Relaxed structures from a DFT study of SiMe4 adsorbed on Si(100)-(2×1), with one OH and one H on each dimer, and every OH on the same side of the row

They can include metastable forms and reference structures, such as a clean host or a free molecule. Learned potentials proposed many of the starting structures, and made any amorphous part.

A slab (C4H36O4Si57), relaxed in r2SCAN+rVV10 with the first 32 atoms held:
101
Lattice="10.8715 0 0 0 10.8715 0 0 0 32" pbc="T T F"
H 0.806 0.806 5.006
H 6.239 0.804 5
H 1.912 1.912 5.006
H 7.35 1.914 5
H 3.524 3.524 5.006
H 8.957 3.522 5
H 4.63 4.63 5.006
H 10.068 4.632 5
H 0.804 6.239 5
H 6.242 6.242 5.006
H 7.348 7.348 5.006
H 1.914 7.35 5
H 3.522 8.957 5
H 8.959 8.959 5.006
H 4.632 10.068 5
H 10.066 10.066 5.006
Si 0 0 5.928
Si 5.436 0 5.928
Si 2.718 2.718 5.928
Si 8.154 2.718 5.928
Si 0 5.436 5.928
Si 5.436 5.436 5.928
Si 2.718 8.154 5.928
Si 8.154 8.154 5.928
Si 4.077 1.359 7.287
Si 9.513 1.359 7.287
Si 1.359 4.077 7.287
Si 6.795 4.077 7.287
Si 4.077 6.795 7.287
Si 9.513 6.795 7.287
Si 1.359 9.513 7.287
Si 6.795 9.513 7.287
Si 8.133 0.025 8.644
Si 5.461 2.7 8.644
Si 10.848 2.738 8.644
Si 8.172 5.411 8.645
Si 2.697 5.46 8.642
Si 0.025 8.136 8.644
Si 5.412 8.176 8.642
Si 2.736 10.848 8.645
Si 1.351 1.353 9.925
Si 4.082 4.085 9.921
Si 6.785 6.79 9.921
Si 9.517 9.52 9.923
Si 6.802 1.365 10.08
Si 9.509 4.07 10.079
Si 1.363 6.798 10.078
Si 4.077 9.512 10.079
Si 2.736 2.702 11.221
Si 8.167 8.137 11.22
Si 10.869 -0.001 11.264
Si 5.436 5.434 11.261
Si 5.444 0.001 11.466
Si 8.16 2.712 11.496
Si 0.005 5.428 11.461
Si 2.726 8.149 11.484
Si 4.022 1.429 12.718
Si 1.441 3.993 12.684
Si 6.728 4.144 12.742
Si 9.446 6.849 12.708
Si 6.875 9.431 12.688
Si 1.299 9.576 12.733
Si 9.58 1.284 12.772
Si 4.145 6.727 12.758
Si 2.228 0.509 13.925
Si 4.929 3.222 13.949
Si 3.196 4.917 13.95
Si 7.657 5.944 13.942
Si 10.373 8.633 13.921
Si 0.521 2.23 13.953
Si 5.952 7.668 13.951
Si 8.645 10.325 13.953
H 2.619 0.148 15.32
H 5.286 2.844 15.35
H 8.039 5.586 15.342
H 10.718 8.227 15.314
O 0.089 2.685 15.493
O 2.611 5.239 15.476
O 5.5 8.136 15.482
O 8.069 10.602 15.494
H 0.641 3.369 15.885
H 2.945 6.021 15.929
H 6.054 8.822 15.872
H 8.716 0.054 16.132
H 2.548 8.556 16.106
H 0.311 10.766 16.451
H 1.513 7.41 16.976
C 2.27 8.189 17.098
H 10.167 9.616 17.346
C 0.096 10.355 17.442
H 3.251 0.448 17.52
H 3.163 7.743 17.548
H 10.609 0.304 18.069
Si 1.622 9.563 18.201
C 2.949 10.855 18.461
H 3.84 10.415 18.915
H 2.599 0.778 19.125
H 0.374 8.056 19.738
C 1.145 8.822 19.854
H 2.004 8.355 20.34
H 0.754 9.583 20.533

A slab (C4H36O4Si57), relaxed in r2SCAN+rVV10 with the first 32 atoms held:
101
Lattice="10.8715 0 0 0 10.8715 0 0 0 32" pbc="T T F"
H 0.806 0.806 5.006
H 6.239 0.804 5
H 1.912 1.912 5.006
H 7.35 1.914 5
H 3.524 3.524 5.006
H 8.957 3.522 5
H 4.63 4.63 5.006
H 10.068 4.632 5
H 0.804 6.239 5
H 6.242 6.242 5.006
H 7.348 7.348 5.006
H 1.914 7.35 5
H 3.522 8.957 5
H 8.959 8.959 5.006
H 4.632 10.068 5
H 10.066 10.066 5.006
Si 0 0 5.928
Si 5.436 0 5.928
Si 2.718 2.718 5.928
Si 8.154 2.718 5.928
Si 0 5.436 5.928
Si 5.436 5.436 5.928
Si 2.718 8.154 5.928
Si 8.154 8.154 5.928
Si 4.077 1.359 7.287
Si 9.513 1.359 7.287
Si 1.359 4.077 7.287
Si 6.795 4.077 7.287
Si 4.077 6.795 7.287
Si 9.513 6.795 7.287
Si 1.359 9.513 7.287
Si 6.795 9.513 7.287
Si 8.132 0.025 8.642
Si 5.459 2.701 8.644
Si 10.847 2.741 8.643
Si 8.171 5.413 8.645
Si 2.696 5.461 8.644
Si 0.025 8.136 8.644
Si 5.412 8.175 8.644
Si 2.737 10.847 8.644
Si 1.35 1.354 9.919
Si 4.08 4.085 9.923
Si 6.787 6.79 9.925
Si 9.517 9.52 9.92
Si 6.797 1.363 10.077
Si 9.511 4.078 10.079
Si 1.365 6.801 10.08
Si 4.072 9.506 10.08
Si 2.73 2.702 11.22
Si 8.171 8.14 11.222
Si 5.432 5.436 11.264
Si 0.001 10.869 11.258
Si 8.16 2.716 11.482
Si 0.007 5.438 11.466
Si 2.723 8.149 11.496
Si 5.439 10.866 11.462
Si 4.008 1.415 12.709
Si 1.437 3.995 12.688
Si 6.732 4.141 12.733
Si 9.456 6.867 12.719
Si 6.875 9.432 12.686
Si 1.29 9.581 12.742
Si 9.581 1.292 12.751
Si 4.143 6.721 12.772
Si 2.218 0.509 13.942
Si 0.512 2.232 13.948
Si 4.935 3.198 13.923
Si 7.661 5.946 13.924
Si 10.361 8.661 13.95
Si 8.63 10.361 13.949
Si 3.204 4.892 13.953
Si 5.954 7.669 13.952
H 2.598 0.153 15.343
H 5.283 2.789 15.315
H 8.052 5.585 15.319
H 10.719 8.283 15.35
O 0.05 2.693 15.479
O 2.621 5.176 15.489
O 5.522 8.125 15.492
O 8.046 10.702 15.472
H 8.405 0.601 15.926
H 0.6 3.379 15.876
H 6.067 8.818 15.879
H 3.265 5.501 16.129
H 7.951 3.191 16.151
H 5.685 5.358 16.41
H 6.952 2.042 17.057
C 7.686 2.847 17.154
H 4.683 4.209 17.32
C 5.462 4.971 17.408
H 8.592 6.017 17.504
H 8.591 2.439 17.613
H 5.074 5.8 18.006
Si 6.995 4.237 18.211
C 8.286 5.571 18.452
H 9.18 5.166 18.932
H 7.903 6.373 19.088
H 5.751 2.759 19.778
C 6.51 3.539 19.879
H 7.37 3.098 20.39
H 6.102 4.315 20.53

A slab (C4H36O4Si57), relaxed in r2SCAN+rVV10 with the first 32 atoms held:
101
Lattice="10.8715 0 0 0 10.8715 0 0 0 32" pbc="T T F"
H 0.806 0.806 5.006
H 6.239 0.804 5
H 1.912 1.912 5.006
H 7.35 1.914 5
H 3.524 3.524 5.006
H 8.957 3.522 5
H 4.63 4.63 5.006
H 10.068 4.632 5
H 0.804 6.239 5
H 6.242 6.242 5.006
H 7.348 7.348 5.006
H 1.914 7.35 5
H 3.522 8.957 5
H 8.959 8.959 5.006
H 4.632 10.068 5
H 10.066 10.066 5.006
Si 0 0 5.928
Si 5.436 0 5.928
Si 2.718 2.718 5.928
Si 8.154 2.718 5.928
Si 0 5.436 5.928
Si 5.436 5.436 5.928
Si 2.718 8.154 5.928
Si 8.154 8.154 5.928
Si 4.077 1.359 7.287
Si 9.513 1.359 7.287
Si 1.359 4.077 7.287
Si 6.795 4.077 7.287
Si 4.077 6.795 7.287
Si 9.513 6.795 7.287
Si 1.359 9.513 7.287
Si 6.795 9.513 7.287
Si 8.132 0.025 8.644
Si 5.461 2.7 8.644
Si 10.848 2.738 8.644
Si 8.172 5.411 8.644
Si 2.696 5.46 8.643
Si 0.024 8.136 8.644
Si 5.411 8.176 8.642
Si 2.736 10.848 8.645
Si 1.351 1.353 9.925
Si 4.081 4.084 9.921
Si 6.785 6.789 9.92
Si 9.517 9.519 9.923
Si 6.801 1.365 10.081
Si 9.508 4.07 10.08
Si 1.362 6.798 10.078
Si 4.076 9.512 10.079
Si 2.735 2.702 11.222
Si 8.165 8.137 11.22
Si 10.869 -0.001 11.264
Si 5.436 5.433 11.26
Si 5.443 0.001 11.467
Si 8.159 2.712 11.496
Si 0.004 5.428 11.461
Si 2.725 8.15 11.483
Si 4.02 1.429 12.72
Si 1.44 3.994 12.685
Si 6.726 4.144 12.742
Si 9.444 6.849 12.708
Si 6.873 9.43 12.689
Si 1.298 9.575 12.734
Si 9.579 1.284 12.771
Si 4.144 6.726 12.755
Si 2.225 0.508 13.926
Si 4.926 3.223 13.949
Si 3.195 4.92 13.95
Si 7.655 5.944 13.942
Si 10.371 8.633 13.922
Si 0.519 2.23 13.952
Si 5.949 7.667 13.95
Si 8.642 10.327 13.953
H 2.615 0.149 15.322
H 5.284 2.845 15.35
H 8.035 5.587 15.343
H 10.717 8.225 15.314
O 0.085 2.683 15.492
O 2.613 5.251 15.475
O 5.49 8.13 15.481
O 8.063 10.611 15.492
H 0.632 3.372 15.884
H 2.943 6.038 15.922
H 6.043 8.814 15.877
H 8.707 0.07 16.128
H 2.513 8.578 16.124
H 0.282 10.776 16.463
H 1.505 7.415 17.003
C 2.25 8.207 17.118
H 10.137 9.608 17.333
C 0.056 10.354 17.447
H 3.204 0.471 17.554
H 3.153 7.777 17.562
H 10.551 0.294 18.076
Si 1.581 9.573 18.22
C 2.893 0.007 18.492
H 3.782 10.448 18.96
H 2.526 0.801 19.148
H 0.326 8.059 19.744
C 1.095 8.826 19.867
H 1.951 8.36 20.359
H 0.698 9.585 20.546

A slab (C4H36O4Si57), relaxed in r2SCAN+rVV10 with the first 32 atoms held:
101
Lattice="10.8715 0 0 0 10.8715 0 0 0 32" pbc="T T F"
H 0.806 0.806 5.006
H 6.239 0.804 5
H 1.912 1.912 5.006
H 7.35 1.914 5
H 3.524 3.524 5.006
H 8.957 3.522 5
H 4.63 4.63 5.006
H 10.068 4.632 5
H 0.804 6.239 5
H 6.242 6.242 5.006
H 7.348 7.348 5.006
H 1.914 7.35 5
H 3.522 8.957 5
H 8.959 8.959 5.006
H 4.632 10.068 5
H 10.066 10.066 5.006
Si 0 0 5.928
Si 5.436 0 5.928
Si 2.718 2.718 5.928
Si 8.154 2.718 5.928
Si 0 5.436 5.928
Si 5.436 5.436 5.928
Si 2.718 8.154 5.928
Si 8.154 8.154 5.928
Si 4.077 1.359 7.287
Si 9.513 1.359 7.287
Si 1.359 4.077 7.287
Si 6.795 4.077 7.287
Si 4.077 6.795 7.287
Si 9.513 6.795 7.287
Si 1.359 9.513 7.287
Si 6.795 9.513 7.287
Si 8.133 0.024 8.644
Si 5.461 2.699 8.644
Si 10.847 2.74 8.644
Si 8.172 5.411 8.644
Si 2.695 5.461 8.643
Si 0.024 8.136 8.645
Si 5.412 8.176 8.643
Si 2.736 10.848 8.644
Si 1.352 1.356 9.924
Si 4.082 4.087 9.92
Si 6.788 6.791 9.921
Si 9.519 9.521 9.925
Si 6.802 1.364 10.08
Si 9.507 4.071 10.081
Si 1.359 6.796 10.079
Si 4.074 9.511 10.078
Si 2.735 2.707 11.221
Si 8.169 8.137 11.223
Si 0.001 0.003 11.265
Si 5.439 5.435 11.259
Si 8.159 2.713 11.496
Si 10.87 5.43 11.467
Si 2.722 8.148 11.483
Si 5.443 10.868 11.462
Si 4.023 1.428 12.709
Si 1.442 4 12.689
Si 6.727 4.146 12.742
Si 9.443 6.852 12.721
Si 6.878 9.433 12.687
Si 1.296 9.575 12.735
Si 9.588 1.294 12.771
Si 4.146 6.728 12.752
Si 2.239 0.501 13.923
Si 4.928 3.218 13.942
Si 3.205 4.925 13.949
Si 7.648 5.946 13.95
Si 5.949 7.678 13.95
Si 10.363 8.647 13.928
Si 0.545 2.232 13.954
Si 8.641 10.354 13.953
H 2.647 0.154 15.315
H 5.285 2.838 15.343
H 10.723 8.258 15.324
H 8.026 5.588 15.351
O 0.26 2.812 15.49
O 2.745 5.388 15.48
O 5.612 8.261 15.474
O 8.188 10.789 15.493
H 2.061 4.838 15.879
H 4.836 7.912 15.926
H 7.497 10.242 15.884
H 10.805 2.168 16.129
H 2.276 8.361 16.165
H 0.092 10.613 16.452
H 3.438 9.376 17.036
C 2.64 8.638 17.158
H 1.256 0.761 17.324
C 0.503 10.848 17.438
H 3.063 7.74 17.618
H 10.365 7.71 17.573
H 10.558 0.364 18.054
Si 1.268 9.328 18.238
C 10.824 8.027 18.512
H 0.374 7.139 18.991
H 10.028 8.403 19.159
H 2.77 10.596 19.761
C 1.998 9.833 19.887
H 2.455 8.982 20.396
H 1.234 10.243 20.55
